Relaxed structures: Fm-3m SnTe(110) on Ia-3 Y2O3(110)

6 cells of SnTe(110) on 2 of Y2O3(110), with [1-1-1] along [001]; the film is strained by −3.6% and −3.6% in the plane and +3.0% along its normal. The learned potential PET-MAD placed the film on the substrate, for up to three pairs of terminations. DFT then relaxed up to 6 Å on each side of the interface, with the rest of the substrate held and the rest of the film rigid, and the same atoms of each slab alone.

The strained slab of Fm-3m SnTe(110) alone (60 Sn and 60 Te atoms), relaxed in r2SCAN+rVV10:
120
Lattice="6.1113 8.6428 0 -12.2227 8.6428 0 0 0 34.56" pbc="T T F"
Te -0.139 0.419 6.94
Te -6.251 4.739 6.94
Te -0.14 4.74 6.94
Te -6.25 9.061 6.941
Te -0.139 9.062 6.94
Te -6.251 13.383 6.94
Sn -3.226 4.738 7.133
Sn 2.885 4.738 7.134
Sn -9.334 9.059 7.134
Sn -3.222 9.059 7.135
Sn 2.888 9.06 7.134
Sn -3.226 13.38 7.133
Sn -0.14 2.58 9.009
Sn -6.25 6.9 9.011
Sn -0.139 6.901 9.01
Sn -6.251 11.223 9.01
Sn -0.14 11.222 9.01
Sn -6.251 15.544 9.009
Te -3.188 2.577 9.183
Te -9.298 6.897 9.183
Te -3.188 6.897 9.183
Te 2.924 6.898 9.182
Te -9.299 11.219 9.183
Te -3.188 11.219 9.183
Te -0.13 0.416 11.549
Te -6.241 4.737 11.549
Te -0.13 4.738 11.549
Te -6.241 9.059 11.549
Te -0.13 9.059 11.55
Te -6.241 13.381 11.549
Sn -3.205 4.737 11.628
Sn 2.906 4.737 11.628
Sn -9.318 9.058 11.628
Sn -3.206 9.059 11.628
Sn 2.905 9.058 11.628
Sn -3.205 13.38 11.628
Te -3.192 2.576 13.789
Sn -0.136 2.576 13.789
Te -9.303 6.898 13.789
Sn -6.247 6.898 13.789
Te -3.192 6.898 13.789
Sn -0.136 6.898 13.789
Te 2.92 6.898 13.789
Te -9.303 11.219 13.789
Sn -6.247 11.219 13.789
Te -3.192 11.219 13.789
Sn -0.136 11.219 13.789
Sn -6.247 15.54 13.789
Te -0.136 0.416 16.097
Te -6.247 4.737 16.097
Sn -3.192 4.737 16.097
Te -0.136 4.737 16.097
Sn 2.92 4.737 16.097
Sn -9.303 9.058 16.097
Te -6.247 9.058 16.097
Sn -3.192 9.058 16.097
Te -0.136 9.058 16.097
Sn 2.92 9.058 16.097
Te -6.247 13.38 16.097
Sn -3.192 13.38 16.097
Te -3.192 2.576 18.404
Sn -0.136 2.576 18.404
Te -9.303 6.898 18.404
Sn -6.247 6.898 18.404
Te -3.192 6.898 18.404
Sn -0.136 6.898 18.404
Te 2.92 6.898 18.404
Te -9.303 11.219 18.404
Sn -6.247 11.219 18.404
Te -3.192 11.219 18.404
Sn -0.136 11.219 18.404
Sn -6.247 15.54 18.404
Te -0.136 0.416 20.711
Te -6.247 4.737 20.711
Sn -3.192 4.737 20.711
Te -0.136 4.737 20.711
Sn 2.92 4.737 20.711
Sn -9.303 9.058 20.711
Te -6.247 9.058 20.711
Sn -3.192 9.058 20.711
Te -0.136 9.058 20.711
Sn 2.92 9.058 20.711
Te -6.247 13.38 20.711
Sn -3.192 13.38 20.711
Te -3.192 2.576 23.018
Sn -0.136 2.576 23.018
Te -9.303 6.898 23.018
Sn -6.247 6.898 23.018
Te -3.192 6.898 23.018
Sn -0.136 6.898 23.018
Te 2.92 6.898 23.018
Te -9.303 11.219 23.018
Sn -6.247 11.219 23.018
Te -3.192 11.219 23.018
Sn -0.136 11.219 23.018
Sn -6.247 15.54 23.018
Te -0.136 0.415 25.435
Te -6.247 4.736 25.435
Te -0.136 4.736 25.435
Te -6.247 9.058 25.435
Te -0.136 9.058 25.435
Te -6.247 13.379 25.435
Sn -3.197 4.742 25.517
Sn 2.914 4.742 25.517
Sn -9.308 9.064 25.517
Sn -3.197 9.064 25.517
Sn 2.914 9.064 25.517
Sn -3.197 13.385 25.517
Sn -0.146 2.576 27.524
Sn -6.258 6.897 27.524
Sn -0.146 6.897 27.524
Sn -6.258 11.219 27.524
Sn -0.146 11.219 27.524
Sn -6.258 15.54 27.524
Te -3.195 2.58 27.604
Te -9.306 6.902 27.604
Te -3.195 6.902 27.604
Te 2.916 6.902 27.604
Te -9.306 11.223 27.604
Te -3.195 11.223 27.604

The interface (120 O, 60 Sn, 60 Te and 80 Y atoms), relaxed in r2SCAN+rVV10:
320
Lattice="6.1113 8.6428 0 -12.2227 8.6428 0 0 0 53.76" pbc="T T F"
O 0.858 4.26 6.598
O -2.197 12.902 6.598
O -8.394 10.981 6.661
O 0.773 10.981 6.661
O -2.515 5.924 6.817
Y -7.908 8.86 6.787
Y 1.259 8.86 6.787
O -5.571 14.566 6.817
O -6.718 6.985 6.859
O 2.449 6.985 6.859
Y 1.542 2.227 6.966
Y -4.557 6.529 6.993
Y 4.61 6.529 6.993
Y -1.514 10.87 6.966
Y -1.24 4.171 7.141
Y -4.295 12.814 7.141
O -0.659 1.963 7.169
O -9.955 8.663 7.205
O -0.788 8.663 7.205
O -3.715 10.606 7.169
Y -7.443 5.346 8.308
Y 1.724 5.346 8.308
O -3.915 7.834 8.542
O 5.252 7.834 8.542
O -5.128 5.229 8.584
Y -1.715 7.266 8.617
O -6.97 9.462 8.607
O 2.197 9.462 8.607
O -8.183 13.872 8.584
Y -4.771 15.909 8.617
Y -7.813 11.641 8.697
Y 1.353 11.641 8.697
O -2.564 3.384 8.839
O -0.466 5.402 8.841
O -5.62 12.027 8.839
O -3.521 14.044 8.841
Y -1.69 1.26 8.945
O 2.087 3.109 8.884
Y -4.746 9.903 8.945
O -0.969 11.751 8.884
O -7.11 6.441 10.329
O 2.057 6.441 10.329
O -9.899 8.544 10.254
O -0.732 8.544 10.254
Y -4.788 6.633 10.374
Y 4.379 6.633 10.374
O -0.462 2.312 10.521
O -3.517 10.955 10.521
Y -1.515 4.332 10.593
Y -7.643 8.645 10.607
Y 1.524 8.645 10.607
Y -4.57 12.975 10.593
O -2.58 6.342 10.655
O -5.636 14.985 10.655
Y -10.487 10.668 10.824
Y -1.32 10.668 10.824
O -8.169 10.855 10.825
O 0.998 10.855 10.825
O -5.371 8.72 10.917
O 3.796 8.72 10.917
Y -10.496 7.422 12.214
Y -1.329 7.422 12.214
O -2.583 3.242 12.293
O -5.117 5.587 12.302
O -5.638 11.884 12.293
O -8.173 14.229 12.302
O -0.473 5.26 12.375
O -3.529 13.903 12.375
Y -1.329 1.361 12.457
O 2.061 3.468 12.54
Y -7.441 5.683 12.457
Y 1.726 5.683 12.457
Y -4.385 10.004 12.457
O -0.994 12.111 12.54
O -8.306 7.841 12.613
O 0.861 7.841 12.613
O -11.361 9.449 12.621
O -2.194 9.449 12.621
Y -4.782 3.381 12.7
Y -7.838 12.024 12.7
O -5.25 8.638 14.009
O 3.917 8.638 14.009
Y -1.726 4.462 14.085
O -2.329 6.713 14.091
Y -4.782 13.105 14.085
O -5.385 15.356 14.091
O -8.44 10.482 14.247
O 0.727 10.482 14.247
Y 1.528 2.161 14.328
Y -4.583 6.482 14.328
Y 4.583 6.482 14.328
Y -1.528 10.803 14.328
O -0.727 2.482 14.41
O -3.782 11.125 14.41
O -3.917 4.326 14.648
O -6.838 6.251 14.566
O 2.329 6.251 14.566
Y -7.441 8.502 14.572
Y 1.726 8.502 14.572
O -6.973 12.969 14.648
Y -1.329 0.94 15.956
O 2.194 3.515 16.036
O -0.862 5.123 16.044
Y -4.385 9.583 15.956
O -0.862 12.158 16.036
O -3.917 13.766 16.044
O -11.228 9.496 16.117
O -2.061 9.496 16.117
Y -1.726 7.282 16.2
Y -7.838 11.603 16.2
Y 1.329 11.603 16.2
Y -4.782 15.924 16.2
O -8.694 7.704 16.282
O 0.473 7.704 16.282
Y -7.838 5.542 16.443
Y 1.329 5.542 16.443
O -4.05 7.377 16.355
O 5.117 7.377 16.355
O -6.584 9.722 16.363
O 2.583 9.722 16.363
O -0.994 2.119 17.833
Y 1.329 2.301 17.828
O -3.782 4.231 17.752
O -4.05 10.761 17.833
Y -1.726 10.944 17.828
O -6.838 12.874 17.752
O -6.584 6.624 17.989
O 2.583 6.624 17.989
Y -1.528 4.321 18.071
Y -7.639 8.643 18.071
Y 1.528 8.643 18.071
Y -4.583 12.964 18.071
O -8.694 10.661 18.152
O 0.473 10.661 18.152
Y -4.385 6.342 18.314
O -2.061 6.524 18.309
Y -7.441 14.984 18.314
O -5.117 15.167 18.309
O 0.727 4.412 18.39
O -2.329 13.055 18.39
Y -4.377 3.112 19.705
Y -7.456 11.758 19.7
O -8.699 7.551 19.773
O 0.449 7.554 19.77
O 2.577 9.587 19.849
O -11.21 9.896 19.778
O -2.058 9.92 19.826
Y -1.344 1.367 19.945
Y -7.431 5.673 19.948
Y 1.755 5.691 19.93
O -6.585 9.584 19.853
Y -4.392 9.988 19.932
O -4.058 7.795 19.995
O 5.137 7.797 19.997
O -2.175 3.54 20.092
O -5.269 5.136 20.082
O -5.25 12.171 20.085
O -8.288 13.786 20.074
Y -1.749 7.696 20.177
Y -4.79 16.349 20.154
O 0.982 4.308 21.507
O 0.667 11.027 21.543
Y -7.818 8.775 21.57
Y 1.325 8.772 21.571
O -8.474 11.005 21.557
O -2.147 12.939 21.597
O -2.35 6.175 21.73
Y 1.514 2.159 21.772
O -5.329 14.838 21.753
Y -4.631 6.474 21.871
Y 4.58 6.51 21.866
O -6.914 6.773 21.927
O 2.35 6.821 21.856
Y -1.526 10.758 21.866
O -0.681 1.935 22.024
Y -4.378 12.812 22.008
Y -1.264 4.231 22.075
O -3.806 10.599 22.054
O -0.881 8.638 22.217
O -10.006 8.651 22.199
O -3.861 7.936 23.34
O 2.313 9.497 23.336
O -8.206 13.608 23.261
O -5.262 5.042 23.373
Y 1.799 5.292 23.377
O 5.379 7.944 23.427
O -6.882 9.512 23.398
O -2.546 3.329 23.485
Y -1.301 13.856 23.455
Y -1.782 7.232 23.596
Y -7.885 11.548 23.631
Y 1.474 11.621 23.56
Y -4.817 15.981 23.585
O -0.33 5.644 23.681
O -5.635 11.982 23.704
Y -4.843 9.757 23.802
Y 4.316 9.863 23.814
O -3.62 13.98 23.847
O 1.972 3.036 23.875
O -0.939 11.618 24.006
Sn -4.959 13.154 25.295
Sn 1.088 2.252 25.613
Sn -0.787 10.726 25.933
Te 2.987 6.752 26.282
Te -3.124 6.741 26.548
Sn -6.103 6.854 26.534
Te -9.256 7.045 26.548
Sn 0.052 7.05 26.481
Te -3.661 10.903 26.533
Te 2.803 10.858 26.488
Te -8.539 11.078 26.76
Sn -6.241 15.535 26.816
Te -0.007 4.338 27.555
Te -0.12 12.979 28.054
Sn -3.008 4.388 28.372
Sn 2.924 4.72 28.561
Sn 2.953 8.909 28.656
Te -0.074 0.456 28.819
Te -6.169 8.77 28.807
Sn -9.221 8.955 28.843
Te -6.219 13.35 28.793
Sn -3.123 13.335 28.781
Sn -3.127 8.724 28.859
Te -0.079 8.825 28.876
Te -3.127 11.106 31.016
Sn -6.206 15.467 30.963
Te -3.133 2.386 31.059
Te -9.223 6.721 31.082
Te -3.117 6.722 31.119
Sn -6.16 6.785 31.055
Sn -0.039 6.774 31.105
Te -9.228 11.127 31.113
Sn -6.187 11.094 31.147
Sn -0.045 11.096 31.136
Sn -0.071 2.405 31.198
Te 2.988 6.745 31.184
Te -0.066 0.259 33.346
Te -6.178 4.581 33.346
Sn -3.122 4.581 33.346
Te -0.066 4.581 33.346
Sn 2.989 4.581 33.346
Sn -9.233 8.902 33.346
Te -6.178 8.902 33.346
Sn -3.122 8.902 33.346
Te -0.066 8.902 33.346
Sn 2.989 8.902 33.346
Te -6.178 13.223 33.346
Sn -3.122 13.223 33.346
Te -3.122 2.42 35.653
Sn -0.066 2.42 35.653
Te -9.233 6.741 35.653
Sn -6.178 6.741 35.653
Te -3.122 6.741 35.653
Sn -0.066 6.741 35.653
Te 2.989 6.741 35.653
Te -9.233 11.063 35.653
Sn -6.178 11.063 35.653
Te -3.122 11.063 35.653
Sn -0.066 11.063 35.653
Sn -6.178 15.384 35.653
Te -0.066 0.259 37.961
Te -6.178 4.581 37.961
Sn -3.122 4.581 37.961
Te -0.066 4.581 37.961
Sn 2.989 4.581 37.961
Sn -9.233 8.902 37.961
Te -6.178 8.902 37.961
Sn -3.122 8.902 37.961
Te -0.066 8.902 37.961
Sn 2.989 8.902 37.961
Te -6.178 13.223 37.961
Sn -3.122 13.223 37.961
Te -3.122 2.42 40.268
Sn -0.066 2.42 40.268
Te -9.233 6.741 40.268
Sn -6.178 6.741 40.268
Te -3.122 6.741 40.268
Sn -0.066 6.741 40.268
Te 2.989 6.741 40.268
Te -9.233 11.063 40.268
Sn -6.178 11.063 40.268
Te -3.122 11.063 40.268
Sn -0.066 11.063 40.268
Sn -6.178 15.384 40.268
Te -0.066 0.259 42.575
Te -6.178 4.581 42.575
Sn -3.122 4.581 42.575
Te -0.066 4.581 42.575
Sn 2.989 4.581 42.575
Sn -9.233 8.902 42.575
Te -6.178 8.902 42.575
Sn -3.122 8.902 42.575
Te -0.066 8.902 42.575
Sn 2.989 8.902 42.575
Te -6.178 13.223 42.575
Sn -3.122 13.223 42.575
Te -3.122 2.42 44.991
Te -9.233 6.741 44.991
Te -3.122 6.741 44.991
Te 2.99 6.741 44.991
Te -9.233 11.062 44.991
Te -3.122 11.062 44.991
Sn -0.072 2.426 45.074
Sn -6.183 6.747 45.074
Sn -0.072 6.747 45.074
Sn -6.183 11.068 45.074
Sn -0.072 11.068 45.074
Sn -6.183 15.39 45.074
Sn -3.132 4.58 47.081
Sn 2.979 4.58 47.081
Sn -9.244 8.902 47.081
Sn -3.132 8.902 47.081
Sn 2.979 8.902 47.081
Sn -3.132 13.223 47.081
Te -0.07 0.264 47.161
Te -6.181 4.585 47.161
Te -0.07 4.585 47.161
Te -6.181 8.906 47.161
Te -0.07 8.906 47.161
Te -6.181 13.228 47.161
